Relaxed surfaces of GdBiFe2O6 (Pmn21)

Miller indices refer to the conventional cell with roughly a = 7.7 Å, b = 5.6 Å, c = 5.4 Å. A slab's termination, or an adsorbate's site, needn't be the most stable one. Unless it was free, the lattice is the bulk crystal's, which may come from another functional.

A (110) slab (6 Bi, 12 Fe, 6 Gd and 36 O atoms), relaxed in r2SCAN:
60
Lattice="5.3774 0 0 0 9.5593 0 0 0 29.4743" pbc="T T F"
Bi 2.678 8.497 7.707
O 1.968 1.037 8.172
O 4.687 8.876 8.168
O 3.55 6.49 8.436
Fe 5.151 7.136 9.168
Fe 2.639 2.289 9.319
O 1.598 8.133 9.575
Gd 0.202 0.523 9.853
O 0.497 5.567 9.982
O 3.616 3.703 10.11
O 1.023 2.662 10.223
Gd 2.686 5.83 10.407
O 3.37 0.928 10.467
O 4.299 7.865 10.737
Fe 5.319 4.042 11.037
Fe 2.765 8.908 11.475
O 1.019 0.154 11.985
O 2.157 7.158 12.261
Bi 2.639 2.424 12.356
O 1.577 4.45 12.422
O 4.285 5.34 12.394
O 4.861 2.61 12.577
Bi 5.363 7.387 12.763
O 3.702 9.512 13.043
Fe 5.369 0.901 13.548
Fe 2.702 5.719 13.578
O 1.552 1.94 14.318
Gd 0.083 3.969 14.328
O 0.997 6.1 14.661
O 0.529 8.901 14.704
O 3.218 4.22 14.77
O 3.686 7.022 14.812
Gd 2.772 9.153 15.147
O 4.241 1.623 15.156
Fe 2.68 2.662 15.926
Fe 0.014 7.402 15.896
O 1.014 3.61 16.432
Bi 2.675 5.735 16.712
O 2.172 0.953 16.897
Bi 5.328 1.139 17.119
O 1.597 7.782 17.079
O 4.266 8.672 17.051
O 4.847 5.964 17.213
O 3.709 3.409 17.489
Fe 0.077 4.214 18
Fe 2.631 9.08 18.438
O 1.611 5.257 18.737
O 0.682 2.634 19.007
Gd 5.375 7.291 19.067
O 3.713 0.901 19.25
O 0.928 9.419 19.364
O 3.187 7.555 19.492
Gd 2.892 3.04 19.622
O 4.288 4.988 19.898
Fe 5.329 1.274 20.155
Fe 2.463 5.986 20.307
O 0.862 6.632 21.038
O 4.657 2.526 21.302
O 1.999 4.246 21.306
Bi 5.367 4.625 21.768

A (120) slab (8 Bi, 16 Fe, 8 Gd and 48 O atoms), relaxed in r2SCAN:
80
Lattice="5.3774 0 0 0 16.4271 0 0 0 27.805" pbc="T T F"
Bi 2.664 15.757 7.697
O 3.532 13.642 7.842
O 4.663 16.011 8.26
Fe 5.129 14.056 8.738
O 1.947 1.227 8.756
O 3.61 10.43 8.978
O 0.463 12.289 9.058
O 1.569 14.896 9.378
Gd 2.644 12.405 9.501
Fe 5.196 10.699 9.913
Bi 2.738 8.552 10.095
Gd 0.206 0.259 10.208
Fe 2.637 2.107 10.191
O 4.301 14.339 10.442
O 3.666 6.369 10.46
O 4.798 8.769 10.677
O 3.371 0.489 10.93
O 1.596 10.45 10.996
O 1.039 2.211 11.209
Fe 5.241 6.825 11.33
O 3.631 3.213 11.38
O 4.33 11.462 11.444
Fe 2.793 15.114 11.451
O 2.184 13.189 11.675
O 0.528 5.088 11.834
O 1.615 7.699 12.008
O 1.021 15.705 12.145
Gd 2.755 5.222 12.188
Bi 0.05 13.398 12.3
Fe 5.358 3.308 12.411
Fe 2.721 11.477 12.563
Gd 0.145 9.559 12.756
O 4.316 7.177 12.99
Bi 2.683 1.498 13.125
O 3.74 15.269 13.132
O 3.262 9.732 13.326
O 4.89 1.491 13.498
O 1.026 11.523 13.668
O 1.547 3.334 13.853
Fe 2.7 7.889 13.891
Fe 0.011 16.041 13.913
O 4.236 4.169 13.953
O 3.715 12.408 14.137
O 2.201 6.012 14.308
O 0.573 14.198 14.48
Bi 5.372 6.004 14.679
O 1.051 8.662 14.673
O 1.627 0.326 14.815
Gd 2.834 14.372 15.048
Fe 0.033 12.454 15.241
Fe 2.67 4.195 15.394
Bi 2.739 10.532 15.504
Gd 0.067 2.281 15.616
O 3.71 8.225 15.66
O 4.304 16.231 15.797
O 3.218 2.416 15.972
O 4.873 10.741 16.13
O 0.943 4.29 16.426
Fe 0.105 8.816 16.353
O 1.642 12.469 16.361
Fe 2.553 0.678 16.475
O 3.728 5.292 16.596
O 4.286 13.48 16.809
O 0.682 7.015 16.876
O 2.11 15.162 17.128
O 0.978 1.133 17.345
O 1.613 9.592 17.363
Fe 5.326 5.397 17.614
Gd 2.895 7.244 17.596
Bi 0.05 15.379 17.709
Fe 2.508 13.231 17.891
Gd 5.334 11.526 18.303
O 4.258 9.035 18.426
O 3.153 11.641 18.747
O 0.922 13.5 18.827
O 4.637 6.276 19.05
Fe 2.441 9.875 19.067
O 1.976 7.92 19.545
O 0.844 10.288 19.963
Bi 5.353 8.174 20.108

A (210) slab (8 Bi, 16 Fe, 8 Gd and 48 O atoms), relaxed in r2SCAN:
80
Lattice="5.3774 0 0 0 13.6782 0 0 0 27.7725" pbc="T T F"
O 1.981 0.787 7.819
O 3.557 7.777 7.842
Bi 2.672 12.446 8.061
O 0.441 5.952 8.463
O 1.034 10.128 8.522
O 4.713 12.715 8.491
Fe 2.675 2.314 8.6
O 3.712 3.872 8.725
Gd 2.64 5.89 8.708
Fe 2.572 9.156 8.664
O 1.049 2.967 9.269
Bi 5.196 7.777 9.491
O 3.693 10.332 9.57
Gd 0.208 0.734 9.685
Fe 5.323 4.449 9.737
Fe 0.039 11.213 9.736
O 2.097 7.846 9.97
O 1.731 12.58 10.01
O 3.411 1.363 10.062
O 4.174 6.129 10.541
O 1.564 5.311 10.878
O 4.363 12.622 11.183
O 0.572 10.316 11.413
Fe 2.817 0.147 11.539
Bi 2.632 3.331 11.527
O 4.877 3.652 11.559
Fe 2.642 7.005 11.643
Gd 2.826 10.663 11.731
O 1.076 1.188 11.754
O 3.69 8.566 12.242
O 1.028 7.583 12.553
O 3.674 1.378 12.799
Gd 0.076 5.504 12.833
Fe 0.052 9.201 12.918
O 2.221 12.509 12.915
Fe 0.01 2.293 13.026
O 3.225 5.882 13.162
Bi 0.015 12.746 13.221
O 1.572 3.566 13.462
O 4.327 10.831 13.735
O 1.639 10.004 14.038
O 4.261 3.592 14.312
O 0.536 1.275 14.612
Bi 2.704 8.09 14.554
Fe 2.698 4.864 14.748
Gd 2.764 1.653 14.941
O 4.91 8.327 14.859
Fe 2.741 11.635 14.856
O 0.985 5.78 14.975
O 3.717 13.253 15.22
O 1.001 12.27 15.532
O 3.765 5.97 16.02
Gd 0.137 10.173 16.043
Fe 5.331 0.153 16.131
O 2.188 3.506 16.215
Bi 5.32 3.827 16.247
Fe 0.129 7.011 16.235
O 3.26 10.519 16.361
O 1.674 8.214 16.591
O 4.253 1.846 16.896
O 1.486 1.029 17.233
O 0.722 5.795 17.712
O 4.42 8.256 17.764
O 4.786 12.989 17.804
Fe 2.634 2.708 18.036
Fe 2.727 9.623 18.038
Gd 2.897 6.423 18.089
O 1.004 10.503 18.204
Bi 2.507 13.059 18.284
O 3.738 4.191 18.504
O 1.024 3.285 19.049
Gd 5.329 1.268 19.066
Fe 5.261 11.68 19.11
Fe 5.364 4.843 19.174
O 3.13 1.206 19.311
O 2.025 8.12 19.283
O 3.722 10.709 19.251
Bi 5.362 8.391 19.713
O 0.869 13.059 19.932
O 4.67 6.37 19.955
